Relaxed structures from a DFT study of an O vacancy holding one H in amorphous InGaZnO4

They can include metastable forms and reference structures, such as a clean host or a free molecule. Learned potentials proposed many of the starting structures, and made any amorphous part.

A periodic cell (24 Ga, 1 H, 24 In, 95 O and 24 Zn atoms, charge +1), relaxed in r2SCAN:
168
Lattice="12.9342 0 0 0 12.9342 0 0 0 12.9342" pbc="T T T"
O 1.076 1.401 0.029
O 8.37 10.724 0.016
O 11.532 8.525 0.14
O 0.404 11.26 0.108
O 12.039 3.212 0.177
O 1.954 4.436 0.264
In 7.729 8.738 0.301
In 10.235 11.766 0.286
O 5.367 11.266 0.486
In 10.208 4.03 0.686
Zn 3.821 3.803 0.817
O 8.242 5.201 0.796
O 0.932 7.012 0.88
O 8.766 2.468 1.011
O 10.841 6.05 0.954
Zn 7.089 3.599 1.092
O 2.696 9.55 1.082
Zn 7.091 11.42 1.365
O 10.961 0.306 1.494
O 4.591 7.503 1.524
Ga 1.573 10.951 1.546
Zn 2.171 1.316 1.609
Zn 12.169 1.858 1.556
Ga 10.794 8.832 1.826
In 4.665 9.774 1.799
O 2.734 12.392 1.753
O 9.077 8.107 1.874
Zn 12.461 6.315 2.004
In 2.492 7.621 1.996
O 6.728 9.519 2.057
O 5.572 3.965 2.232
Ga 8.872 6.284 2.161
O 10.485 10.6 2.245
O 3.03 2.826 2.496
O 7.939 12.558 2.56
In 9.396 1.28 2.739
O 10.756 2.955 2.669
O 0.451 0.94 2.783
In 5.236 5.934 2.893
Zn 11.994 12.233 2.923
O 5.167 0.617 2.988
O 0.451 10.85 2.996
O 11.829 7.947 3.094
O 0.024 4.93 3.208
O 3.063 5.907 3.174
O 7.239 6.563 3.181
Zn 4.84 2.516 3.288
Ga 3.715 12.435 3.3
In 1.892 4.189 3.583
Zn 7.452 8.545 3.614
O 9.737 5.752 3.712
O 4.182 10.694 3.668
O 2.353 8.661 3.767
Ga 6.764 0.203 3.851
O 7.783 1.69 4.212
In 11.334 4.165 4.243
O 10.447 12.892 4.164
In 0.383 9.185 4.304
In 9.707 10.861 4.397
Ga 1 1.057 4.51
O 2.806 0.413 4.661
H 7.765 11.024 4.701
O 0.996 2.828 4.942
Zn 7.791 5.669 4.887
In 10.669 7.403 4.861
O 9.015 8.741 4.87
O 5.409 5.826 5.007
Zn 2.468 6.728 5.047
O 6.08 8.937 4.981
Ga 3.426 9.544 5.104
O 11.52 9.775 5.181
O 5.154 2.726 5.271
O 0.59 7.247 5.263
O 5.997 12.576 5.488
O 12.875 0.086 5.647
O 2.783 4.732 5.677
Ga 6.242 10.65 5.782
O 11.118 2.798 5.857
Ga 4.602 4.454 5.894
O 11.108 5.517 5.925
O 3.71 7.876 5.929
O 8.251 4.179 5.983
O 1.697 10.02 6.032
In 7.254 2.352 6.11
Ga 5.518 7.538 6.143
In 10.84 0.668 6.183
In 4.254 0.837 6.184
O 7.33 6.809 6.421
O 4.447 10.511 6.373
O 10.038 11.504 6.496
Zn 1.062 11.841 6.548
Ga 9.858 3.76 6.831
Zn 8.315 8.456 6.774
In 1.496 3.38 6.871
In 12.73 6.435 6.943
Ga 11.166 9.926 7.023
O 9.046 1.9 7.148
O 10.914 7.968 7.057
O 7.279 10.098 7.285
O 2.8 12.525 7.38
O 3.317 2.376 7.489
O 5.46 4.509 7.563
O 5.867 1.524 7.728
Ga 1.265 9.347 7.761
O 12.767 10.651 7.868
Zn 8.682 11.311 7.873
O 0.682 1.805 8.007
O 0.62 4.858 7.955
Ga 3.716 11.029 7.973
O 5.541 7.708 8.115
O 0.684 7.744 8.287
Ga 4.852 2.986 8.373
O 9.945 4.755 8.426
In 6.915 6.11 8.416
Zn 10.198 6.676 8.435
O 11.007 0.484 8.485
Zn 2.244 0.956 8.665
O 8.521 7.639 8.681
O 10.224 10.22 8.745
O 2.65 9.829 8.856
O 5.202 11.356 8.938
Zn 6.12 0.08 9.009
Zn 9.172 1.249 8.978
O 8.028 12.616 9.12
In 6.078 9.404 9.16
Ga 12.339 1.572 9.277
In 11.623 11.594 9.54
Zn 0.403 4.464 9.797
O 11.825 3.174 9.966
O 4.629 3.112 10.145
Ga 10.134 3.941 10.111
Zn 0.062 7.541 10.081
O 7.106 5.238 10.243
In 9.476 8.85 10.193
O 0.017 0.074 10.27
O 8.98 2.565 10.313
O 11.061 7.377 10.255
O 2.934 0.711 10.382
O 7.694 9.905 10.352
O 1.554 3.195 10.761
Ga 3.18 2.399 11.043
O 0.707 9.149 10.954
In 2.785 9.223 11.003
O 4.877 9.521 10.97
O 0.408 5.922 11.085
In 7.895 11.797 11.11
Zn 5.898 4.142 11.241
O 5.926 12.702 11.157
O 11.042 10.723 11.423
O 10.006 5.046 11.575
O 2.935 11.232 11.663
Ga 4.767 11.271 11.663
In 1.497 12.711 11.72
Zn 7.945 6.022 11.805
O 9.275 0.142 11.871
O 3.101 7.252 11.903
O 9.086 7.699 11.946
Zn 8.523 1.9 12.068
Ga 10.748 6.805 12.126
Ga 12.509 9.818 12.207
Zn 5.458 1.258 12.274
O 6.701 2.678 12.306
O 6.488 7.391 12.303
Ga 1.669 6.086 12.392
Ga 0.779 3.179 12.452
O 4.843 5.042 12.632
Ga 4.797 6.862 12.629
O 3.821 2.073 12.75

A periodic cell (24 Ga, 1 H, 24 In, 95 O and 24 Zn atoms, charge +1), relaxed in HSE06:
168
Lattice="12.9342 0 0 0 12.9342 0 0 0 12.9342" pbc="T T T"
O 1.102 1.403 0.017
O 11.528 8.538 0.138
O 0.436 11.254 0.114
O 12.05 3.213 0.189
O 1.954 4.443 0.253
In 7.738 8.724 0.32
In 10.212 11.767 0.288
O 5.356 11.246 0.509
In 10.225 4.049 0.682
Zn 3.811 3.8 0.802
O 8.248 5.223 0.8
O 10.862 6.051 0.934
O 0.954 7.002 0.894
O 8.794 2.505 1.004
Zn 7.1 3.616 1.078
O 2.719 9.548 1.11
Zn 7.104 11.401 1.354
O 10.95 0.303 1.486
O 4.592 7.493 1.543
Zn 2.158 1.305 1.619
Zn 12.151 1.863 1.571
Ga 1.586 10.943 1.557
Ga 10.794 8.83 1.825
In 4.675 9.765 1.824
O 2.733 12.387 1.786
O 9.083 8.092 1.87
Zn 12.469 6.309 2.007
In 2.5 7.623 2.003
O 6.733 9.514 2.063
O 5.58 3.967 2.234
Ga 8.848 6.282 2.184
O 10.481 10.597 2.227
O 3.021 2.831 2.496
O 7.897 12.657 2.46
In 9.4 1.285 2.729
O 10.75 2.956 2.684
O 0.449 0.945 2.79
In 5.232 5.923 2.897
Zn 11.993 12.231 2.905
O 5.162 0.611 3.035
O 0.443 10.835 2.989
O 11.813 7.944 3.104
O 0.018 4.916 3.218
O 3.058 5.901 3.17
O 7.224 6.57 3.196
Zn 4.835 2.514 3.279
Ga 3.72 12.422 3.32
In 1.885 4.187 3.58
Zn 7.473 8.562 3.629
O 9.723 5.739 3.717
O 4.168 10.676 3.681
Ga 6.782 0.18 3.842
O 2.325 8.665 3.761
O 7.803 1.648 4.247
In 11.32 4.168 4.25
O 10.458 12.899 4.16
In 0.361 9.178 4.298
In 9.738 10.865 4.414
Ga 1.005 1.059 4.513
H 7.89 11.056 4.538
O 2.81 0.407 4.672
O 1.017 2.824 4.946
Zn 7.777 5.664 4.902
In 10.67 7.384 4.865
O 9.03 8.695 4.895
O 5.399 5.817 4.999
Zn 2.471 6.715 5.036
O 6.115 8.962 5.013
Ga 3.377 9.539 5.104
O 11.52 9.793 5.186
O 5.161 2.722 5.273
O 0.605 7.256 5.263
O 6.006 12.513 5.468
O 12.883 0.105 5.66
O 2.787 4.722 5.667
Ga 6.166 10.64 5.841
O 11.095 2.799 5.854
Ga 4.601 4.448 5.892
O 11.146 5.542 5.902
O 3.72 7.872 5.892
O 8.244 4.164 5.991
O 1.671 10.01 6.041
In 7.256 2.346 6.105
Ga 5.512 7.542 6.135
In 10.849 0.666 6.171
In 4.255 0.842 6.173
O 7.288 6.792 6.439
O 4.387 10.489 6.388
O 10.061 11.514 6.516
Zn 1.049 11.835 6.551
Zn 8.277 8.452 6.756
In 1.503 3.381 6.864
Ga 9.832 3.715 6.852
In 12.756 6.443 6.931
Ga 11.169 9.921 7.032
O 10.949 7.968 7.06
O 9.034 1.894 7.157
O 7.282 10.118 7.271
O 2.796 12.533 7.373
O 3.319 2.374 7.47
O 5.436 4.513 7.568
O 5.858 1.515 7.701
Ga 1.249 9.348 7.775
O 0.643 4.867 7.933
O 12.76 10.652 7.881
Zn 8.692 11.311 7.882
O 0.688 1.833 8.019
Ga 3.684 11.038 7.986
O 5.535 7.742 8.115
O 0.682 7.744 8.291
Ga 4.847 2.978 8.357
O 9.976 4.735 8.419
In 6.873 6.134 8.43
Zn 10.199 6.662 8.406
O 11.017 0.491 8.491
Zn 2.243 0.961 8.655
O 8.521 7.617 8.655
O 10.232 10.215 8.764
O 2.628 9.842 8.869
O 5.205 11.36 8.883
Zn 6.128 0.075 9.002
Zn 9.181 1.244 8.987
O 8.03 12.618 9.131
In 6.055 9.428 9.163
Ga 12.348 1.575 9.281
In 11.617 11.603 9.544
Zn 0.443 4.464 9.78
O 11.851 3.179 9.974
O 4.633 3.076 10.129
Ga 10.165 3.944 10.116
Zn 0.053 7.55 10.088
O 7.07 5.268 10.244
In 9.449 8.818 10.158
O 0.022 0.07 10.26
O 9.021 2.564 10.32
O 11.051 7.379 10.26
O 7.7 9.914 10.302
O 2.915 0.704 10.379
O 1.57 3.198 10.769
Ga 3.18 2.382 11.041
O 0.71 9.145 10.977
In 2.778 9.233 11.009
O 4.861 9.547 10.952
O 0.45 5.929 11.061
In 7.88 11.779 11.106
Zn 5.874 4.138 11.229
O 5.917 12.677 11.166
O 11.074 10.779 11.446
O 10.006 5.05 11.573
O 2.926 11.234 11.671
Ga 4.752 11.268 11.701
In 1.486 12.708 11.716
Zn 7.933 6.034 11.806
O 9.221 0.124 11.899
O 3.11 7.269 11.914
O 9.075 7.711 11.932
Zn 8.537 1.909 12.072
Ga 10.731 6.817 12.125
Ga 12.51 9.834 12.215
Zn 5.482 1.265 12.261
O 6.713 2.689 12.298
O 6.48 7.414 12.322
Ga 1.677 6.095 12.389
Ga 0.786 3.178 12.452
O 4.845 5.051 12.633
Ga 4.797 6.867 12.642
O 3.843 2.077 12.734
O 8.363 10.695 12.931

A periodic cell (24 Ga, 24 In, 96 O and 24 Zn atoms), relaxed in r2SCAN:
168
Lattice="12.9342 0 0 0 12.9342 0 0 0 12.9342" pbc="T T T"
O 1.089 1.402 0.04
O 11.529 8.542 0.119
O 0.418 11.273 0.106
O 12.025 3.205 0.176
O 1.96 4.425 0.246
In 7.726 8.718 0.282
In 10.171 11.79 0.297
O 5.33 11.259 0.451
In 10.211 4.075 0.676
O 8.222 5.241 0.807
Zn 3.819 3.786 0.86
O 10.905 6.051 0.885
O 0.937 7.005 0.877
O 8.797 2.535 0.954
Zn 7.093 3.606 1.087
O 2.677 9.552 1.076
Zn 7.072 11.416 1.316
O 10.97 0.317 1.472
O 4.579 7.508 1.527
Zn 2.165 1.314 1.633
Zn 12.15 1.881 1.582
Ga 1.569 10.96 1.552
Ga 10.782 8.823 1.802
In 4.647 9.788 1.783
O 2.736 12.392 1.778
O 9.071 8.09 1.852
Zn 12.467 6.305 2.006
In 2.486 7.624 1.997
O 6.709 9.515 2.007
Ga 8.767 6.302 2.211
O 10.455 10.592 2.225
O 7.883 12.804 2.201
O 5.605 3.931 2.279
O 3.055 2.808 2.528
In 9.373 1.306 2.691
O 10.744 2.973 2.679
O 0.437 0.947 2.784
In 5.21 5.912 2.892
Zn 11.959 12.219 2.901
O 0.429 10.848 2.988
O 5.217 0.528 3.101
O 11.815 7.942 3.076
O 0.014 4.91 3.206
O 3.045 5.895 3.163
O 7.178 6.597 3.226
Zn 4.91 2.437 3.306
Ga 3.712 12.43 3.335
In 1.885 4.169 3.601
Zn 7.358 8.634 3.646
O 9.67 5.747 3.724
O 4.176 10.683 3.663
O 2.362 8.663 3.764
Ga 6.892 12.924 3.847
O 10.421 12.866 4.127
O 7.825 1.558 4.216
In 11.303 4.183 4.265
In 0.382 9.189 4.301
In 9.656 10.853 4.382
O 7.522 11.225 4.442
Ga 0.96 1.051 4.518
O 2.752 0.398 4.674
In 10.633 7.439 4.844
Zn 7.736 5.599 4.914
O 8.963 8.766 4.869
O 0.956 2.821 4.96
O 5.345 5.84 5.013
Zn 2.472 6.734 5.045
O 6 8.928 5.024
Ga 3.446 9.545 5.103
O 11.495 9.736 5.171
O 5.098 2.741 5.293
O 0.61 7.272 5.26
O 12.826 0.085 5.652
O 2.743 4.735 5.672
O 5.983 12.826 5.73
Ga 6.244 10.726 5.763
O 11.025 2.804 5.859
Ga 4.571 4.455 5.908
O 11.132 5.596 5.865
O 8.089 4.04 5.977
O 3.66 7.896 5.985
O 1.688 10.043 6.015
In 10.783 0.645 6.148
In 7.147 2.107 6.093
In 4.181 0.869 6.207
Ga 5.476 7.523 6.152
O 4.431 10.599 6.336
O 7.302 6.769 6.425
O 10.011 11.479 6.478
Zn 1.029 11.854 6.559
Ga 9.673 3.611 6.838
Zn 8.242 8.447 6.753
In 1.469 3.395 6.882
In 12.726 6.459 6.926
Ga 11.144 9.917 7.018
O 8.993 1.78 7.138
O 10.897 7.972 7.067
O 7.247 10.098 7.275
O 2.737 12.542 7.414
O 3.288 2.399 7.521
O 5.334 4.606 7.607
Ga 1.265 9.349 7.731
O 5.877 1.645 7.884
O 12.749 10.644 7.858
Zn 8.658 11.297 7.86
O 0.654 1.818 8.007
O 0.584 4.873 7.961
Ga 3.699 11.058 7.956
O 5.519 7.71 8.117
O 0.687 7.752 8.28
Ga 4.808 3.059 8.425
O 9.845 4.706 8.37
In 6.865 6.093 8.422
Zn 10.151 6.627 8.355
O 10.987 0.469 8.488
Zn 2.21 0.982 8.699
O 8.495 7.607 8.656
O 10.209 10.221 8.746
O 2.651 9.829 8.828
Zn 6.085 0.105 9.007
Zn 9.149 1.2 8.998
O 5.166 11.373 8.956
In 6.048 9.418 9.136
O 7.992 12.586 9.108
Ga 12.306 1.576 9.268
In 11.614 11.593 9.541
Zn 0.364 4.463 9.803
O 11.773 3.182 9.94
Ga 10.074 3.936 10.079
Zn 0.042 7.55 10.066
In 9.449 8.814 10.147
O 4.523 3.247 10.184
O 11.046 7.349 10.216
O 0.023 0.084 10.251
O 8.934 2.552 10.287
O 7.072 5.226 10.252
O 7.675 9.883 10.323
O 2.94 0.735 10.4
O 1.5 3.171 10.76
O 0.689 9.156 10.946
In 2.768 9.216 10.976
O 4.856 9.51 10.951
Ga 3.15 2.421 11.081
O 0.4 5.932 11.079
In 7.872 11.775 11.089
O 5.913 12.703 11.157
Zn 5.868 4.15 11.281
O 11.048 10.765 11.431
O 9.96 5.044 11.542
O 2.913 11.229 11.622
Ga 4.745 11.269 11.627
In 1.488 12.719 11.717
O 9.246 0.14 11.835
Zn 7.943 6.016 11.793
O 3.098 7.241 11.888
O 9.085 7.694 11.919
Zn 8.5 1.896 12.057
Ga 10.753 6.803 12.088
Ga 12.5 9.847 12.204
Zn 5.448 1.231 12.31
O 6.674 2.67 12.313
O 6.475 7.386 12.279
Ga 1.664 6.082 12.386
Ga 0.763 3.172 12.463
Ga 4.788 6.867 12.64
O 4.856 5.047 12.717
O 3.818 2.071 12.774
O 8.361 10.691 12.904

A periodic cell (24 Ga, 1 H, 24 In, 95 O and 24 Zn atoms, charge -1), relaxed in r2SCAN:
168
Lattice="12.9342 0 0 0 12.9342 0 0 0 12.9342" pbc="T T T"
O 1.084 1.378 0.072
O 11.643 8.477 0.118
O 0.469 11.266 0.106
O 2.007 4.375 0.22
In 10.239 11.821 0.196
O 12.043 3.278 0.299
In 7.765 8.778 0.28
O 5.298 11.146 0.513
In 10.144 4.039 0.632
O 8.223 5.231 0.794
Zn 3.831 3.78 0.915
O 0.957 6.882 0.93
O 8.733 2.488 0.984
O 10.819 6.049 0.973
Zn 7.057 3.624 1.079
O 2.68 9.507 1.133
Zn 7.053 11.416 1.312
O 10.866 0.389 1.455
Ga 1.613 10.957 1.544
O 4.597 7.487 1.614
Zn 2.112 1.333 1.687
Zn 12.027 1.953 1.708
Ga 10.86 8.848 1.748
In 4.665 9.71 1.845
O 2.757 12.424 1.781
O 9.128 8.143 1.869
Zn 12.445 6.242 2.039
In 2.489 7.572 2.024
O 10.752 10.65 1.964
Ga 8.916 6.309 2.138
O 6.734 9.483 2.056
O 7.609 12.832 2.332
O 5.647 3.925 2.374
O 3.055 2.805 2.571
O 10.607 2.974 2.747
O 0.384 1.013 2.818
In 9.249 1.24 2.765
Zn 11.969 12.234 2.782
In 5.285 5.92 2.97
O 11.868 7.972 3.048
O 0.525 10.933 3.027
O 3.095 5.866 3.224
O 7.29 6.533 3.215
O 0 4.88 3.299
Zn 4.911 2.468 3.381
Ga 3.601 12.393 3.399
H 8.382 10.709 3.468
O 5.064 0.549 3.614
Zn 7.561 8.574 3.586
In 1.903 4.173 3.67
O 9.787 5.773 3.694
O 4.046 10.629 3.667
O 2.301 8.573 3.807
Ga 6.79 12.693 4.05
O 10.501 12.9 4.105
In 11.231 4.192 4.311
In 0.368 9.232 4.266
In 9.83 10.849 4.371
O 7.82 1.255 4.464
Ga 0.838 1.058 4.573
O 2.568 0.279 4.73
In 10.754 7.455 4.842
Zn 7.947 5.556 4.856
O 9.045 8.651 4.909
O 1.117 2.792 5.055
O 5.393 5.999 5.133
Zn 2.339 6.784 5.082
O 6.194 8.869 5.059
Ga 3.302 9.622 5.132
O 11.534 9.806 5.165
O 5.028 2.893 5.345
O 0.45 7.292 5.292
Ga 6.213 10.775 5.61
O 12.765 0.117 5.755
O 8.174 3.886 5.781
O 2.723 4.852 5.756
O 11.083 2.804 5.887
Ga 4.558 4.591 5.987
O 11.028 5.624 5.993
O 3.53 7.987 6.025
O 1.635 10.092 6.008
In 3.989 1.02 6.097
Ga 5.309 7.634 6.128
In 10.73 0.643 6.164
In 7.085 2.106 6.223
O 4.44 10.608 6.301
O 5.852 0.257 6.458
O 7.883 6.513 6.528
O 10.013 11.474 6.46
Zn 8.016 8.466 6.588
Zn 1.019 11.912 6.625
Ga 9.653 3.508 6.84
In 1.517 3.455 6.975
Ga 11.162 9.925 7.038
In 12.666 6.525 7.051
O 10.985 8.01 7.071
O 9.041 1.717 7.16
O 7.238 10.171 7.188
O 2.717 12.575 7.444
O 3.378 2.451 7.612
Zn 9.703 6.486 7.586
O 5.279 4.772 7.682
Ga 1.303 9.397 7.76
O 12.772 10.657 7.883
Ga 3.778 11.146 7.947
Zn 8.693 11.264 7.871
O 0.552 4.909 8.004
O 5.68 7.764 7.959
O 0.72 1.859 8.065
O 6.319 2.108 8.299
O 9.698 4.64 8.327
O 0.808 7.775 8.313
In 6.913 6.08 8.423
Zn 6.19 0.152 8.451
O 11.009 0.48 8.537
Ga 4.888 3.177 8.535
O 8.476 7.596 8.702
O 10.243 10.23 8.745
Zn 2.272 1.006 8.762
O 2.728 9.884 8.798
O 5.243 11.463 8.951
Zn 9.139 1.228 9.056
In 6.135 9.496 9.076
O 8.004 12.591 9.052
Ga 12.333 1.595 9.288
In 11.635 11.616 9.555
Zn 0.35 4.457 9.844
O 11.749 3.21 9.912
Ga 10.057 3.995 10.053
Zn 0.11 7.557 10.084
In 9.524 8.708 10.078
O 4.361 3.496 10.235
O 0.075 0.097 10.259
O 8.974 2.582 10.347
O 7.022 5.285 10.302
O 7.769 9.88 10.281
O 11.18 7.464 10.414
O 3.004 0.776 10.462
O 1.416 3.096 10.788
In 2.839 9.219 10.938
O 4.914 9.524 10.877
O 0.781 9.17 10.951
In 7.854 11.794 11.024
Ga 3.127 2.483 11.126
O 0.51 5.932 11.066
Zn 5.84 4.179 11.314
O 5.954 12.649 11.33
O 11.135 10.771 11.434
O 10.008 5.066 11.556
O 2.955 11.215 11.642
O 9.275 0.146 11.744
Ga 4.785 11.249 11.669
In 1.538 12.722 11.728
Zn 7.947 6.065 11.8
O 3.148 7.248 11.953
O 9.093 7.707 11.958
Zn 8.472 1.877 12.063
Ga 10.781 6.849 12.145
Ga 12.56 9.826 12.197
Zn 5.435 1.24 12.275
O 6.655 2.692 12.303
O 6.482 7.435 12.342
Ga 1.724 6.05 12.399
Ga 0.744 3.137 12.51
Ga 4.825 6.868 12.716
O 3.836 2.1 12.799
O 4.922 5.056 12.851
O 8.352 10.761 12.91

A periodic cell (24 Ga, 1 H, 24 In, 95 O and 24 Zn atoms, charge -1), relaxed in HSE06:
168
Lattice="12.9342 0 0 0 12.9342 0 0 0 12.9342" pbc="T T T"
O 1.104 1.383 0.06
O 11.645 8.484 0.119
O 0.499 11.257 0.114
O 1.992 4.39 0.219
In 10.212 11.815 0.194
O 12.041 3.266 0.301
In 7.771 8.765 0.307
O 5.291 11.121 0.545
In 10.154 4.048 0.614
O 8.234 5.238 0.794
Zn 3.813 3.785 0.899
O 0.978 6.883 0.947
O 8.754 2.507 0.977
O 10.832 6.042 0.959
Zn 7.067 3.632 1.074
O 2.702 9.506 1.173
Zn 7.059 11.402 1.308
O 10.848 0.376 1.456
O 4.596 7.476 1.634
Ga 1.624 10.949 1.56
Zn 2.095 1.325 1.698
Zn 12.004 1.943 1.714
Ga 10.86 8.846 1.747
O 2.748 12.422 1.806
O 9.136 8.124 1.866
In 4.679 9.696 1.879
O 10.745 10.645 1.929
Zn 12.45 6.242 2.039
In 2.496 7.576 2.042
O 6.743 9.472 2.073
Ga 8.906 6.299 2.151
O 7.647 12.802 2.335
O 5.642 3.937 2.365
O 3.035 2.819 2.568
O 0.374 1.01 2.824
In 9.254 1.236 2.761
O 10.601 2.962 2.763
Zn 11.953 12.215 2.772
In 5.278 5.912 2.98
O 0.51 10.909 3.022
O 11.853 7.974 3.058
O 3.088 5.866 3.232
O 7.282 6.516 3.222
O 12.928 4.874 3.309
Zn 4.89 2.476 3.372
Ga 3.623 12.395 3.401
H 8.409 10.705 3.494
O 5.084 0.551 3.554
Zn 7.56 8.554 3.606
In 1.896 4.178 3.674
O 9.784 5.766 3.695
O 4.045 10.627 3.677
O 2.291 8.577 3.816
Ga 6.791 12.701 4.034
O 10.497 12.89 4.12
In 11.223 4.191 4.308
In 0.36 9.227 4.271
O 7.813 1.269 4.437
In 9.829 10.854 4.422
Ga 0.852 1.064 4.569
O 2.596 0.306 4.72
In 10.749 7.454 4.842
Zn 7.954 5.549 4.866
O 9.046 8.629 4.927
O 1.132 2.793 5.057
O 5.37 6.005 5.133
Zn 2.341 6.787 5.088
O 6.19 8.862 5.066
Ga 3.292 9.623 5.137
O 11.535 9.809 5.175
O 5.019 2.903 5.336
O 0.452 7.297 5.294
Ga 6.211 10.762 5.602
O 12.779 0.138 5.759
O 8.179 3.873 5.786
O 2.716 4.849 5.756
O 11.078 2.805 5.876
Ga 4.546 4.594 5.986
O 11.036 5.638 5.977
O 3.529 7.992 6.028
O 1.63 10.091 6.015
In 3.984 1.042 6.101
Ga 5.302 7.635 6.131
In 10.745 0.644 6.158
In 7.09 2.105 6.196
O 4.439 10.6 6.3
O 5.84 0.276 6.419
O 7.857 6.496 6.541
O 10.03 11.471 6.486
Zn 8.02 8.453 6.609
Zn 1.007 11.907 6.629
Ga 9.652 3.483 6.84
In 1.511 3.458 6.97
In 12.668 6.532 7.041
O 9.049 1.693 7.138
O 10.985 8.005 7.067
Ga 11.171 9.913 7.052
O 7.242 10.172 7.178
O 2.714 12.58 7.433
O 3.375 2.459 7.599
Zn 9.697 6.455 7.569
O 5.264 4.782 7.679
Ga 1.303 9.399 7.765
O 12.774 10.659 7.89
Ga 3.77 11.152 7.932
Zn 8.701 11.24 7.897
O 0.555 4.919 7.983
O 5.687 7.785 7.96
O 0.724 1.882 8.08
O 6.315 2.113 8.251
O 9.728 4.615 8.319
O 0.783 7.787 8.309
Zn 6.208 0.15 8.403
In 6.89 6.098 8.43
O 11.022 0.482 8.549
Ga 4.89 3.179 8.516
O 8.487 7.578 8.686
Zn 2.27 1.004 8.755
O 2.726 9.893 8.794
O 10.265 10.221 8.763
O 5.242 11.474 8.914
Zn 9.145 1.219 9.042
In 6.117 9.524 9.063
O 8.001 12.591 9.053
Ga 12.341 1.598 9.299
In 11.64 11.621 9.559
Zn 0.376 4.463 9.831
O 11.768 3.214 9.922
Ga 10.076 3.988 10.052
Zn 0.104 7.571 10.094
In 9.51 8.69 10.061
O 4.372 3.457 10.219
O 7.78 9.897 10.217
O 0.083 0.093 10.256
O 9.005 2.57 10.342
O 6.997 5.312 10.299
O 11.173 7.481 10.429
O 2.981 0.772 10.463
O 1.426 3.111 10.799
In 2.839 9.233 10.93
O 4.907 9.545 10.86
O 0.543 5.944 11.049
O 0.79 9.173 10.967
In 7.832 11.784 11.016
Ga 3.123 2.474 11.121
Zn 5.822 4.183 11.306
O 11.165 10.814 11.448
O 5.946 12.623 11.363
O 10.007 5.067 11.549
O 2.951 11.215 11.653
Ga 4.776 11.236 11.712
In 1.532 12.718 11.731
O 9.23 0.125 11.764
Zn 7.934 6.078 11.799
O 3.153 7.27 11.96
O 9.081 7.718 11.95
Zn 8.479 1.882 12.059
Ga 10.765 6.861 12.148
Ga 12.564 9.836 12.206
Zn 5.448 1.253 12.264
O 6.664 2.704 12.297
Ga 1.728 6.067 12.399
O 6.475 7.452 12.369
Ga 0.745 3.14 12.515
Ga 4.82 6.875 12.726
O 3.846 2.111 12.782
O 4.906 5.068 12.835
O 8.334 10.736 12.889
